Relaxed structures from a DFT study of gaseous NbH4; name: niobium tetrahydride

They can include metastable forms and fragments. An ion may have rearranged or come apart. Learned potentials proposed many of the starting structures.

The neutral form of NbH4 (4 H and 1 Nb atoms, doublet), relaxed in ωB97X-D3(BJ):
5
pbc="F F F"
Nb 0 0 0
H -0.178 1.391 -1.063
H -0.863 0.224 1.517
H 1.678 -0.255 0.466
H -0.636 -1.359 -0.919

The cation of NbH4 (4 H and 1 Nb atoms, charge +1, triplet), relaxed in ωB97X-D3(BJ):
5
pbc="F F F"
Nb -0.552 0.852 0.234
H -0.413 0.186 -1.477
H 0.371 -0.123 1.494
H 0.525 -0.546 0.732
H 0.07 -0.369 -0.984

The anion of NbH4 (4 H and 1 Nb atoms, charge -1, triplet), relaxed in ωB97X-D3(BJ):
5
pbc="F F F"
Nb 0 0 0
H -0.161 1.494 -1.075
H -0.962 0.256 1.557
H 1.781 -0.272 0.413
H -0.657 -1.478 -0.894
